Relaxed structures from a DFT study of Mn in place of Hf at the 180° domain wall on (010) in polar orthorhombic (Pca21) Hf0.5Zr0.5O2

They can include metastable forms and reference structures, such as a clean host or a free molecule. Learned potentials proposed many of the starting structures, and made any amorphous part.

The defect with the wall at one place (Hf27MnO112Zr28, net moment 3 μB), relaxed in r2SCAN+rVV10:
168
Lattice="5.0629 5.2509 0 -5.0629 5.2509 0 0.001 0.0001 35.2089" pbc="T T T"
O -1.246 1.365 0.213
O -3.793 6.499 0.218
O 1.269 6.498 0.219
O -1.246 6.616 0.214
Hf 0.043 2.797 1.15
Hf 0.043 8.048 1.149
Zr -2.49 5.07 1.157
Zr 2.574 5.07 1.157
O -3.148 3.268 2.108
O 1.915 3.268 2.108
O -0.606 4.551 2.135
O -0.606 9.803 2.135
O -0.599 1.929 2.879
O -3.142 5.895 2.905
O 1.921 5.895 2.905
O -0.599 7.18 2.879
Hf 0.052 0.171 3.856
Hf 0.052 5.422 3.856
Zr -2.48 7.702 3.85
Zr 2.583 7.702 3.85
O -1.211 3.861 4.819
O -3.757 4.011 4.817
O 1.306 4.011 4.817
O -1.211 9.112 4.819
O 1.307 1.387 5.236
O -1.209 6.485 5.233
O 3.854 6.485 5.233
O 1.307 6.638 5.236
Hf 0.044 2.798 6.189
Zr -2.487 5.082 6.197
Zr 2.575 5.082 6.197
Hf 0.044 8.049 6.189
O -3.16 3.279 7.149
O 1.903 3.279 7.149
O -0.614 4.557 7.173
O -0.615 9.808 7.173
O -0.63 1.937 7.917
O -3.17 5.9 7.946
O 1.893 5.9 7.946
O -0.63 7.188 7.917
Hf 0.012 0.185 8.896
Hf 0.012 5.436 8.896
Zr -2.521 7.705 8.891
Zr 2.542 7.705 8.891
O 1.234 3.888 9.834
O -1.283 4.005 9.835
O 3.78 4.005 9.836
O 1.233 9.139 9.835
O 1.261 1.381 10.278
O -1.254 6.513 10.281
O 3.809 6.513 10.281
O 1.261 6.632 10.278
Hf -0.035 2.813 11.21
Zr -2.564 5.084 11.217
Zr 2.498 5.084 11.217
Hf -0.035 8.064 11.21
O -1.911 3.284 12.171
O 3.152 3.284 12.172
O 0.609 4.566 12.199
O 0.61 9.816 12.201
O 0.592 1.941 12.938
O 0.591 7.192 12.939
O -1.929 5.914 12.964
O 3.133 5.915 12.963
Hf -0.073 0.185 13.916
Hf -0.072 5.434 13.916
Zr -2.605 7.721 13.911
Zr 2.458 7.721 13.909
O 1.182 3.869 14.886
O -1.335 4.033 14.886
O 3.729 4.035 14.888
O 1.181 9.122 14.893
O 1.179 1.24 15.293
O -1.336 1.412 15.291
O 1.179 6.496 15.291
O -1.336 6.662 15.293
Hf -0.077 2.811 16.258
Zr -2.605 5.098 16.261
Zr 2.452 5.103 16.262
Hf -0.077 8.062 16.252
O -1.913 3.311 17.243
O 3.151 3.316 17.236
O 0.6 4.56 17.255
O 0.622 9.793 17.285
O 0.605 1.926 17.956
O -1.925 5.941 17.982
O 3.141 5.949 17.979
O 0.592 7.187 17.962
Zr -2.613 7.726 18.949
Hf -0.096 0.193 18.956
Hf -0.098 5.437 18.959
Zr 2.416 7.742 18.958
O 1.154 3.862 19.911
O -1.37 4.058 19.935
O 3.702 4.053 19.923
O 1.138 9.118 20.019
O 1.154 1.243 20.336
O -1.364 1.426 20.31
O 1.159 6.477 20.319
O -1.347 6.68 20.33
Hf -0.107 2.811 21.277
Zr -2.643 5.123 21.342
Zr 2.435 5.086 21.268
Hf -0.108 8.068 21.359
O 3.102 3.273 22.239
O -1.927 3.316 22.251
O 0.642 4.503 22.301
O 0.553 9.853 22.475
O 0.527 1.887 23.009
O -1.824 5.932 22.982
O 3.229 5.893 22.985
O 0.687 7.144 22.966
Mn -0.235 0.371 23.879
Hf -0.008 5.408 23.995
Zr -2.57 7.669 23.977
Zr 2.5 7.739 23.986
O -1.23 4.034 24.941
O 3.921 4.118 24.867
O 1.294 3.803 24.952
O 1.368 8.937 25.107
O -3.86 6.354 25.224
O -1.234 1.397 25.256
O 1.259 6.395 25.329
O -1.283 6.67 25.327
Hf 0.023 2.773 26.308
Zr -2.575 5.062 26.289
Zr 2.593 5.064 26.284
Hf 0.018 8.023 26.306
O -1.822 8.536 27.242
O -1.766 3.27 27.291
O 0.738 4.499 27.311
O 0.711 9.748 27.355
O 0.751 1.862 27.96
O -1.804 5.901 28.01
O 3.28 5.92 27.994
O 0.72 7.133 27.995
Hf 0.017 0.151 29.014
Hf 0.015 5.39 28.982
Zr -2.508 7.686 28.979
Zr 2.543 7.698 28.986
O 1.267 3.824 29.968
O -1.25 4.007 29.972
O 3.811 4.004 29.956
O 1.269 9.082 29.985
O -1.256 1.381 30.369
O -3.796 6.47 30.367
O 1.262 6.455 30.366
O -1.253 6.629 30.37
Hf 0.003 2.785 31.335
Zr -2.526 5.067 31.344
Zr 2.531 5.064 31.34
Hf 0.002 8.028 31.335
O -1.858 3.266 32.3
O 0.659 4.542 32.322
O -1.86 8.513 32.294
O 0.654 9.795 32.32
O 0.666 1.918 33.06
O -1.856 5.889 33.09
O 3.204 5.888 33.086
O 0.667 7.168 33.06
Hf 0.011 0.167 34.039
Hf 0.012 5.418 34.042
Zr -2.518 7.692 34.035
Zr 2.545 7.691 34.036
O -1.216 3.875 34.982
O -3.763 3.988 34.983
O 1.3 3.988 34.984
O -1.217 9.126 34.981

The defect with the wall at one place (Hf27MnO112Zr28, net moment 3 μB), relaxed in r2SCAN+rVV10:
168
Lattice="5.0629 5.2509 0 -5.0629 5.2509 0 0.001 0.0001 35.2089" pbc="T T T"
O -1.199 1.38 0.227
O -3.748 6.513 0.231
O 1.315 6.513 0.231
O -1.199 6.631 0.227
Hf 0.096 2.813 1.159
Zr -2.437 5.083 1.166
Zr 2.626 5.083 1.167
Hf 0.096 8.064 1.16
O -3.09 3.284 2.122
O 1.972 3.283 2.12
O -0.547 4.566 2.148
O -0.549 9.816 2.15
O -0.53 1.94 2.887
O -3.071 5.915 2.913
O 1.991 5.914 2.913
O -0.529 7.191 2.888
Hf 0.135 0.185 3.865
Hf 0.134 5.434 3.865
Zr -2.396 7.721 3.859
Zr 2.667 7.72 3.86
O -1.12 3.868 4.836
O -3.667 4.035 4.837
O 1.397 4.033 4.835
O -1.119 9.122 4.842
O -1.118 1.24 5.242
O -1.117 6.496 5.24
O -3.665 6.663 5.24
O 1.398 6.661 5.242
Hf 0.139 2.811 6.207
Zr -2.39 5.103 6.212
Zr 2.667 5.098 6.21
Hf 0.14 8.061 6.202
O -3.089 3.316 7.186
O 1.975 3.311 7.192
O -0.538 4.56 7.204
O -0.56 9.792 7.234
O -0.543 1.926 7.905
O -3.079 5.948 7.928
O 1.987 5.94 7.932
O -0.531 7.187 7.911
Hf 0.158 0.193 8.905
Hf 0.16 5.437 8.908
Zr -2.354 7.742 8.908
Zr 2.675 7.725 8.898
O -1.092 3.862 9.861
O -3.64 4.053 9.872
O 1.432 4.057 9.884
O -1.076 9.118 9.968
O -1.092 1.242 10.285
O -1.097 6.476 10.268
O -3.637 6.677 10.259
O 1.409 6.68 10.28
Hf 0.17 2.811 11.226
Zr -2.373 5.086 11.218
Zr 2.705 5.122 11.291
Hf 0.171 8.068 11.309
O -3.039 3.272 12.188
O 1.989 3.315 12.2
O -0.579 4.502 12.251
O -0.491 9.853 12.425
O -3.166 5.892 12.934
O 1.887 5.931 12.931
O -0.624 7.144 12.915
O -0.465 1.887 12.958
Mn 0.297 0.371 13.829
Hf 0.071 5.406 13.944
Zr -2.437 7.737 13.934
Zr 2.633 7.668 13.925
O -3.859 4.117 14.817
O -1.232 3.801 14.902
O 1.292 4.033 14.891
O -1.306 8.934 15.057
O 1.297 1.396 15.206
O 3.923 6.351 15.172
O -1.197 6.393 15.278
O 1.347 6.669 15.277
Zr -2.53 5.063 16.232
Zr 2.639 5.061 16.239
Hf 0.04 2.773 16.258
Hf 0.044 8.021 16.256
O 1.828 3.269 17.241
O 1.885 8.535 17.192
O -0.676 4.498 17.261
O -0.649 9.746 17.305
O -0.689 1.86 17.909
O -3.218 5.919 17.944
O -0.657 7.132 17.944
O 1.866 5.9 17.96
Hf 0.048 5.388 18.931
Zr -2.481 7.696 18.937
Zr 2.571 7.685 18.929
Hf 0.046 0.149 18.963
O -1.204 3.822 19.918
O -3.748 4.003 19.906
O 1.313 4.006 19.922
O -1.207 9.08 19.935
O 1.318 1.379 20.319
O -1.199 6.453 20.316
O 3.859 6.468 20.317
O 1.316 6.627 20.32
Hf 0.059 2.784 21.285
Zr -2.468 5.062 21.289
Zr 2.589 5.065 21.294
Hf 0.061 8.026 21.285
O -3.141 3.261 22.244
O 1.921 3.264 22.25
O -0.596 4.54 22.271
O -0.591 9.794 22.27
O -0.604 1.916 23.01
O -3.141 5.887 23.035
O 1.919 5.887 23.039
O -0.604 7.167 23.009
Hf 0.051 0.166 23.989
Hf 0.05 5.417 23.992
Zr -2.482 7.69 23.985
Zr 2.581 7.691 23.984
O 1.279 3.873 24.932
O -1.237 3.987 24.933
O 3.826 3.987 24.932
O 1.279 9.124 24.931
O 1.308 1.364 25.372
O -1.207 6.497 25.377
O 3.855 6.498 25.377
O 1.307 6.615 25.373
Hf 0.019 2.795 26.308
Zr -2.512 5.068 26.316
Zr 2.552 5.069 26.315
Hf 0.019 8.047 26.308
O -1.853 3.267 27.266
O 0.668 4.55 27.294
O -1.853 8.518 27.266
O 0.668 9.802 27.294
O 0.661 1.928 28.038
O 0.661 7.179 28.038
O -1.859 5.894 28.064
O 3.204 5.894 28.064
Hf 0.01 0.17 29.015
Hf 0.01 5.421 29.015
Zr -2.521 7.701 29.009
Zr 2.542 7.701 29.009
O 1.274 3.86 29.978
O -1.243 4.01 29.976
O 3.82 4.01 29.976
O 1.274 9.111 29.978
O -1.245 1.386 30.395
O -3.792 6.484 30.392
O 1.271 6.484 30.392
O -1.245 6.638 30.395
Hf 0.018 2.797 31.348
Hf 0.018 8.048 31.348
Zr -2.513 5.081 31.356
Zr 2.55 5.081 31.356
O -1.841 3.279 32.307
O -4.386 4.556 32.332
O 0.677 4.556 32.332
O -1.841 8.53 32.308
O 0.692 1.936 33.075
O -1.831 5.899 33.104
O 3.232 5.899 33.104
O 0.693 7.187 33.075
Zr -2.48 7.705 34.05
Zr 2.583 7.704 34.05
Hf 0.05 0.184 34.054
Hf 0.05 5.435 34.054
O -1.171 3.887 34.992
O -3.718 4.005 34.994
O 1.345 4.005 34.994
O -1.171 9.138 34.993

The defect with the wall at one place (Hf27MnO112Zr28, net moment 3 μB), relaxed in r2SCAN+rVV10:
168
Lattice="5.0629 5.2509 0 -5.0629 5.2509 0 0.001 0.0001 35.2089" pbc="T T T"
O -1.268 1.371 0.222
O -3.816 6.505 0.227
O 1.247 6.505 0.226
O -1.268 6.622 0.222
Hf 0.021 2.803 1.157
Zr -2.512 5.076 1.165
Zr 2.551 5.076 1.165
Hf 0.021 8.054 1.157
O 1.893 3.274 2.115
O -0.628 4.558 2.143
O 1.893 8.525 2.115
O -0.628 9.809 2.143
O -0.622 1.936 2.887
O -3.165 5.902 2.913
O 1.898 5.902 2.913
O -0.622 7.187 2.887
Hf 0.029 0.177 3.864
Hf 0.029 5.429 3.864
Zr -2.503 7.709 3.858
Zr 2.56 7.709 3.858
O -1.234 3.868 4.827
O -3.78 4.018 4.825
O 1.283 4.018 4.824
O -1.234 9.118 4.826
O 1.284 1.394 5.243
O -1.232 6.492 5.241
O 3.831 6.492 5.241
O 1.284 6.645 5.244
Hf 0.021 2.805 6.196
Zr -2.51 5.089 6.205
Zr 2.553 5.089 6.205
Hf 0.021 8.056 6.197
O 1.881 3.286 7.156
O -0.637 4.564 7.18
O 1.88 8.538 7.157
O -0.637 9.815 7.18
O -0.654 1.944 7.923
O -0.653 7.195 7.924
O -3.193 5.907 7.953
O 1.871 5.907 7.953
Hf -0.011 0.194 8.902
Hf -0.01 5.442 8.903
Zr -2.544 7.712 8.899
Zr 2.52 7.713 8.899
O 1.21 3.893 9.839
O -1.306 4.012 9.842
O 3.758 4.014 9.844
O 1.21 9.148 9.845
O 1.238 1.386 10.286
O -1.276 6.521 10.289
O 3.786 6.521 10.287
O 1.238 6.641 10.284
Hf -0.057 2.821 11.221
Zr -2.584 5.089 11.223
Zr 2.473 5.094 11.225
Hf -0.058 8.072 11.215
O -1.932 3.291 12.184
O 3.132 3.295 12.178
O 0.583 4.58 12.199
O 0.602 9.813 12.226
O 0.577 1.944 12.943
O 0.565 7.206 12.949
O -1.952 5.923 12.968
O 3.113 5.931 12.964
Hf -0.097 0.196 13.921
Hf -0.099 5.441 13.924
Zr -2.613 7.721 13.914
Zr 2.416 7.736 13.923
O 1.157 3.869 14.869
O -1.367 4.049 14.893
O 3.705 4.045 14.881
O 1.14 9.124 14.975
O 1.157 1.247 15.302
O -1.361 1.42 15.278
O 1.162 6.481 15.287
O -1.344 6.675 15.298
Hf -0.104 2.812 16.236
Zr 2.439 5.084 16.23
Zr -2.641 5.12 16.303
Hf -0.104 8.07 16.32
O -1.927 3.313 17.21
O 3.103 3.271 17.199
O 0.642 4.503 17.261
O 0.554 9.853 17.434
O -1.827 5.928 17.945
O 3.227 5.89 17.947
O 0.684 7.145 17.93
O 0.526 1.888 17.971
Mn -0.235 0.372 18.842
Zr -2.571 7.667 18.936
Zr 2.498 7.736 18.945
Hf -0.009 5.405 18.956
O 3.922 4.117 19.83
O 1.295 3.799 19.914
O -1.229 4.032 19.903
O 1.37 8.932 20.07
O -1.235 1.396 20.216
O -3.861 6.349 20.183
O 1.259 6.391 20.29
O -1.285 6.67 20.289
Zr 2.593 5.062 21.245
Hf 0.023 2.771 21.27
Zr -2.575 5.06 21.252
Hf 0.019 8.019 21.268
O -1.817 8.536 22.208
O -1.761 3.271 22.255
O 0.743 4.494 22.275
O 0.717 9.741 22.321
O 0.756 1.857 22.918
O -1.8 5.9 22.97
O 3.283 5.92 22.953
O 0.723 7.128 22.954
Hf 0.013 5.386 23.943
Zr -2.509 7.685 23.94
Zr 2.542 7.697 23.948
Hf 0.016 0.147 23.974
O 1.265 3.816 24.936
O -1.252 4.011 24.942
O 3.809 4.007 24.926
O 1.267 9.074 24.954
O -1.256 1.386 25.326
O 1.261 6.445 25.324
O -3.797 6.46 25.325
O -1.254 6.634 25.328
Hf 0.005 2.778 26.301
Zr -2.525 5.068 26.31
Zr 2.533 5.065 26.306
Hf 0.004 8.021 26.301
O -1.829 3.28 27.287
O 0.69 4.52 27.31
O -1.83 8.527 27.281
O 0.686 9.773 27.309
O 0.686 1.895 28.003
O -1.835 5.907 28.031
O 3.226 5.906 28.027
O 0.686 7.145 28.003
Hf -0.006 0.154 29.003
Hf -0.005 5.404 29.006
Zr -2.538 7.699 28.998
Zr 2.525 7.698 28.998
O 1.245 3.841 29.978
O -1.271 4.011 29.976
O 3.791 4.011 29.974
O 1.245 9.092 29.977
O -1.274 1.382 30.381
O -3.821 6.471 30.38
O 1.241 6.47 30.38
O -1.274 6.633 30.381
Hf -0.019 2.788 31.343
Hf -0.019 8.04 31.342
Zr -2.55 5.073 31.35
Zr 2.513 5.072 31.351
O -1.883 3.268 32.304
O 0.635 4.548 32.328
O -1.883 8.519 32.303
O 0.634 9.8 32.328
O 0.642 1.925 33.069
O -1.882 5.893 33.097
O 3.181 5.894 33.097
O 0.642 7.176 33.069
Hf -0.01 0.174 34.048
Hf -0.01 5.425 34.048
Zr -2.541 7.698 34.043
Zr 2.522 7.698 34.043
O -1.239 3.881 34.989
O -3.785 3.995 34.991
O 1.277 3.995 34.991
O -1.239 9.132 34.989

The defect with the wall at one place (Hf27MnO112Zr28, net moment 3 μB), relaxed in r2SCAN+rVV10:
168
Lattice="5.0629 5.2509 0 -5.0629 5.2509 0 0.001 0.0001 35.2089" pbc="T T T"
O -1.268 1.371 0.222
O -3.816 6.505 0.226
O 1.247 6.505 0.226
O -1.268 6.622 0.222
Hf 0.021 2.803 1.158
Zr -2.512 5.077 1.165
Zr 2.551 5.077 1.165
Hf 0.021 8.054 1.158
O 1.891 3.276 2.117
O -0.63 4.556 2.145
O 1.891 8.527 2.117
O -0.63 9.808 2.145
O -0.622 1.934 2.885
O -3.165 5.903 2.911
O 1.898 5.903 2.911
O -0.622 7.185 2.885
Hf 0.032 0.177 3.864
Hf 0.032 5.428 3.864
Zr -2.499 7.71 3.858
Zr 2.564 7.71 3.858
O -1.231 3.863 4.834
O -3.776 4.023 4.832
O 1.286 4.023 4.832
O -1.231 9.114 4.833
O 1.287 1.402 5.24
O -1.229 6.485 5.238
O 3.834 6.485 5.238
O 1.287 6.653 5.24
Hf 0.021 2.801 6.201
Zr -2.511 5.093 6.21
Zr 2.553 5.093 6.209
Hf 0.02 8.052 6.201
O 1.855 3.302 7.18
O -0.666 4.545 7.208
O 1.854 8.554 7.181
O -0.664 9.798 7.206
O -0.668 1.925 7.907
O -3.211 5.926 7.934
O 1.852 5.926 7.934
O -0.669 7.176 7.906
Hf 0.009 0.182 8.907
Hf 0.009 5.433 8.905
Zr -2.523 7.721 8.9
Zr 2.542 7.72 8.899
O -1.252 3.868 9.878
O -3.794 4.033 9.879
O 1.266 4.034 9.873
O -1.25 9.121 9.873
O 1.269 1.406 10.284
O -1.248 6.495 10.278
O 3.816 6.495 10.28
O 1.269 6.662 10.283
Hf 0.007 2.813 11.246
Hf 0.003 8.065 11.24
Zr -2.523 5.098 11.251
Zr 2.535 5.1 11.253
O 1.868 3.292 12.199
O -0.656 4.573 12.224
O 4.405 4.575 12.224
O 1.844 8.558 12.227
O -0.679 1.953 12.968
O -3.212 5.912 13.003
O 1.848 5.924 12.993
O -0.678 7.201 12.96
Hf -0.027 0.201 13.941
Hf -0.033 5.46 13.948
Zr -2.553 7.716 13.944
Zr 2.49 7.727 13.959
O 1.19 3.9 14.861
O -1.329 4.028 14.884
O 3.742 4.022 14.875
O 1.176 9.165 14.962
O 1.219 1.396 15.334
O -1.288 6.533 15.335
O 3.767 6.523 15.316
O 1.219 6.641 15.327
Hf -0.084 2.826 16.239
Zr 2.468 5.072 16.228
Zr -2.613 5.121 16.296
Hf -0.071 8.089 16.324
O 3.094 3.25 17.177
O -1.949 3.291 17.184
O 0.629 4.524 17.245
O 0.536 9.872 17.41
O 0.49 1.904 17.994
O -1.857 5.906 17.977
O 3.191 5.872 17.978
O 0.647 7.166 17.965
Mn -0.249 0.375 18.846
Zr -2.569 7.662 18.939
Zr 2.497 7.736 18.948
Hf -0.01 5.409 18.962
O 3.92 4.109 19.828
O 1.295 3.804 19.908
O -1.229 4.025 19.9
O 1.368 8.939 20.065
O -1.237 1.391 20.224
O -3.861 6.357 20.189
O 1.26 6.396 20.299
O -1.284 6.665 20.297
Zr 2.592 5.059 21.247
Hf 0.025 2.771 21.268
Zr -2.575 5.059 21.251
Hf 0.021 8.021 21.267
O -1.819 8.534 22.207
O -1.765 3.268 22.252
O 0.739 4.494 22.272
O 0.714 9.743 22.318
O 0.751 1.859 22.921
O -1.805 5.897 22.973
O 3.279 5.916 22.956
O 0.719 7.13 22.957
Hf 0.012 5.386 23.943
Zr -2.51 7.684 23.941
Zr 2.541 7.696 23.948
Hf 0.015 0.147 23.975
O 1.265 3.816 24.935
O -1.252 4.009 24.941
O 3.809 4.006 24.925
O 1.267 9.074 24.953
O -1.257 1.385 25.327
O 1.261 6.445 25.325
O -3.798 6.46 25.326
O -1.254 6.632 25.329
Hf 0.005 2.778 26.301
Zr -2.525 5.067 26.31
Zr 2.533 5.064 26.306
Hf 0.004 8.02 26.301
O -1.829 3.279 27.287
O 0.69 4.519 27.31
O -1.831 8.526 27.281
O 0.685 9.772 27.309
O 0.686 1.894 28.003
O -1.835 5.906 28.031
O 3.225 5.905 28.027
O 0.686 7.144 28.003
Hf -0.006 0.154 29.003
Hf -0.005 5.404 29.006
Zr -2.539 7.698 28.998
Zr 2.525 7.697 28.998
O 1.245 3.841 29.977
O -1.272 4.011 29.976
O 3.791 4.01 29.974
O 1.245 9.092 29.977
O -1.274 1.382 30.38
O -3.821 6.47 30.38
O 1.241 6.47 30.38
O -1.274 6.633 30.381
Hf -0.019 2.788 31.343
Hf -0.019 8.039 31.342
Zr -2.55 5.072 31.35
Zr 2.513 5.072 31.351
O -1.883 3.268 32.304
O 0.635 4.548 32.329
O -1.883 8.519 32.303
O 0.634 9.799 32.328
O 0.642 1.924 33.069
O -1.881 5.893 33.097
O 3.182 5.893 33.097
O 0.642 7.175 33.069
Hf -0.01 0.174 34.048
Hf -0.01 5.425 34.048
Zr -2.541 7.698 34.043
Zr 2.522 7.698 34.043
O -1.239 3.881 34.989
O -3.785 3.995 34.991
O 1.278 3.995 34.991
O -1.239 9.132 34.989

The defect with the wall at one place (Hf27MnO112Zr28, net moment 3 μB), relaxed in r2SCAN+rVV10:
168
Lattice="5.0629 5.2509 0 -5.0629 5.2509 0 0.001 0.0001 35.2089" pbc="T T T"
O -1.222 1.377 0.219
O -3.768 6.508 0.22
O 1.295 6.508 0.22
O -1.222 6.627 0.219
Hf 0.074 2.804 1.152
Zr -2.459 5.076 1.155
Zr 2.604 5.076 1.155
Hf 0.074 8.055 1.152
O -3.112 3.271 2.112
O 1.951 3.271 2.112
O -0.573 4.553 2.142
O -0.573 9.804 2.142
O -0.551 1.925 2.88
O -3.097 5.898 2.905
O 1.966 5.898 2.904
O -0.551 7.176 2.881
Zr -2.421 7.701 3.849
Zr 2.642 7.701 3.849
Hf 0.11 0.164 3.858
Hf 0.11 5.415 3.858
O -1.145 3.846 4.83
O -3.693 4.01 4.829
O 1.37 4.01 4.828
O -1.145 9.097 4.83
O -1.144 1.218 5.233
O -1.144 6.469 5.233
O -3.69 6.637 5.235
O 1.373 6.637 5.235
Hf 0.112 2.782 6.197
Zr -2.418 5.072 6.201
Zr 2.644 5.072 6.202
Hf 0.112 8.033 6.197
O -3.112 3.279 7.18
O 1.95 3.279 7.18
O -0.57 4.522 7.206
O -0.572 9.771 7.208
O -0.562 1.895 7.901
O -3.104 5.903 7.927
O 1.959 5.902 7.928
O -0.56 7.145 7.902
Hf 0.129 0.149 8.901
Hf 0.128 5.398 8.902
Zr -2.402 7.694 8.891
Zr 2.66 7.694 8.893
O -1.123 3.827 9.878
O -3.673 4.008 9.879
O 1.392 4.005 9.88
O -1.123 9.078 9.886
O -1.121 1.199 10.275
O -1.121 6.453 10.273
O -3.667 6.632 10.273
O 1.395 6.629 10.275
Hf 0.135 2.769 11.245
Zr -2.397 5.065 11.25
Zr 2.666 5.059 11.249
Hf 0.135 8.018 11.245
O -3.09 3.268 12.219
O 1.966 3.27 12.236
O -0.553 4.511 12.249
O -0.563 9.75 12.272
O -0.548 1.878 12.944
O -3.092 5.902 12.969
O 1.976 5.892 12.97
O -0.54 7.138 12.951
Hf 0.149 5.378 13.947
Zr 2.676 7.678 13.93
Hf -4.917 5.393 13.95
Zr -2.374 7.689 13.95
O -1.098 3.804 14.914
O -3.646 3.992 14.889
O 1.414 3.998 14.933
O -1.094 9.066 14.992
O -1.105 1.192 15.328
O -1.103 6.422 15.305
O -3.65 6.618 15.316
O 1.411 6.611 15.317
Hf 0.149 2.745 16.306
Zr -2.383 5.026 16.261
Zr 2.68 5.076 16.322
Hf 0.174 8 16.311
O -3.007 3.217 17.192
O 2.003 3.26 17.234
O -0.547 4.47 17.283
O -0.398 9.799 17.334
O -0.492 1.77 18.046
O -3.167 5.864 18.003
O 1.907 5.888 18.006
O -0.643 7.129 17.953
Mn -4.772 5.407 18.816
Hf 0.034 5.439 18.99
Zr -2.486 7.741 19.006
Zr 2.627 7.652 18.995
O 1.237 9.173 19.778
O 1.261 3.881 19.902
O -1.266 4.032 19.893
O 3.825 4.084 19.858
O 1.212 1.311 20.242
O -1.258 6.548 20.343
O 1.251 6.658 20.309
O -1.306 1.369 20.452
Hf -0.015 8.131 21.229
Hf -0.026 2.801 21.259
Zr -2.562 5.104 21.267
Zr 2.552 5.126 21.261
O -1.896 3.328 22.232
O 3.188 3.305 22.193
O -4.416 4.583 22.236
O 0.638 4.585 22.238
O 0.651 1.943 22.964
O -1.895 5.936 23
O 3.171 5.918 23.039
O 0.626 7.22 22.967
Hf -0.022 5.453 23.939
Zr -2.547 7.737 23.949
Hf -0.022 0.199 23.97
Zr 2.499 7.73 23.955
O 1.24 3.881 24.924
O -1.276 4.045 24.926
O 3.788 4.039 24.927
O 1.236 9.137 24.929
O -1.274 1.419 25.343
O -3.823 6.508 25.328
O 1.234 6.505 25.331
O -1.282 6.675 25.332
Hf -0.011 2.821 26.295
Zr -2.542 5.11 26.299
Zr 2.516 5.109 26.3
Hf -0.014 8.066 26.298
O -1.848 3.316 27.275
O -4.389 4.559 27.3
O 0.675 4.56 27.302
O -1.849 8.567 27.276
O 0.674 1.934 28.001
O -1.843 5.936 28.027
O 3.215 5.934 28.029
O 0.674 7.186 28.003
Hf -0.005 0.187 28.999
Hf -0.004 5.438 29.003
Zr -2.536 7.726 28.992
Zr 2.528 7.727 28.992
O 1.255 3.87 29.971
O -1.261 4.035 29.97
O 3.802 4.034 29.969
O 1.255 9.121 29.971
O -1.265 1.408 30.377
O -3.811 6.495 30.374
O 1.252 6.496 30.376
O -1.265 6.658 30.377
Hf -0.001 2.808 31.339
Zr -2.534 5.094 31.344
Zr 2.53 5.095 31.344
Hf -0.001 8.059 31.339
O -1.859 3.288 32.299
O 0.662 4.563 32.325
O -1.859 8.539 32.299
O 0.662 9.814 32.325
O 0.674 1.939 33.063
O -1.846 5.906 33.092
O 3.217 5.906 33.092
O 0.674 7.191 33.064
Hf 0.03 0.185 34.046
Hf 0.03 5.436 34.045
Zr -2.5 7.706 34.037
Zr 2.563 7.706 34.037
O -1.191 3.885 34.983
O -3.74 4.001 34.987
O 1.323 4.001 34.987
O -1.191 9.136 34.983
